Relaxed point defects in TlYW2O8 (I-4)

Each is one defect in a periodic cell, named by the atoms that it adds and removes. Nearby atoms may have rearranged, and its site needn't be the most stable one. Unless it was free, the lattice is the bulk crystal's, which may come from another functional.

One Tl vacancy (O40Tl4W10Y5), relaxed in r2SCAN:
59
Lattice="-8.1094 -2.7031 5.8783 -8.1094 -2.7031 -5.8783 2.7031 -8.1094 -5.8783" pbc="T T T"
O -6.642 -9.03 -9.678
W -5.378 -8.142 -8.761
Y -8.047 -10.799 -8.73
O -4.475 -9.401 -7.89
O -6.279 -6.904 -7.842
O -7.431 -9.424 -6.929
O -2.009 -9.43 -6.941
O -8.736 -6.815 -6.945
O -3.328 -6.833 -6.886
Tl -10.847 -10.794 -5.887
W -2.702 -8.163 -5.856
W -8.056 -8.108 -5.9
Tl -5.388 -5.372 -5.869
O -9.386 -8.734 -4.87
O -12.215 -12.855 -4.833
O -4.018 -8.788 -4.828
O -1.409 -7.483 -4.811
O -6.789 -7.415 -4.816
O -9.41 -3.363 -4.833
O -9.315 -11.685 -3.915
O -6.817 -9.882 -3.867
O -12.231 -9.912 -3.763
O -9.394 -6.307 -3.763
O -3.955 -6.315 -3.835
O -6.874 -4.485 -3.8
O -1.451 -4.498 -3.835
W -8.077 -10.784 -2.995
Y -5.393 -8.171 -3.027
Y -10.812 -8.109 -2.939
W -8.138 -5.374 -2.883
W -2.703 -5.406 -2.939
Y -5.468 -2.716 -2.851
O -3.624 -9.577 -2.079
O -9.01 -9.528 -2.116
O -12.615 -6.691 -2.116
O -1.794 -6.658 -2.043
O -7.237 -6.611 -1.964
O -3.612 -4.154 -2.043
O -9.04 -4.114 -2.011
O -4.78 -6.7 -1.067
O -11.506 -4.086 -1.062
O -6.085 -4.092 -1.051
O -6.067 -9.512 -1.045
O -15.558 -6.707 -1.045
O -10.188 -6.683 -1.008
Tl -8.128 -8.144 0.009
W -10.813 -5.353 0.022
W -5.46 -5.407 -0.022
Tl -2.669 -2.721 -0.009
W 0 0 0
O -4.129 -4.782 1.008
O -6.727 -6.1 1.062
O -12.107 -6.033 1.067
O -9.498 -4.728 1.051
O -6.698 -3.634 2.011
O -4.201 -1.831 1.964
Y -8.122 -5.344 2.851
W -5.439 -2.731 2.883
O -9.891 -3.939 3.8
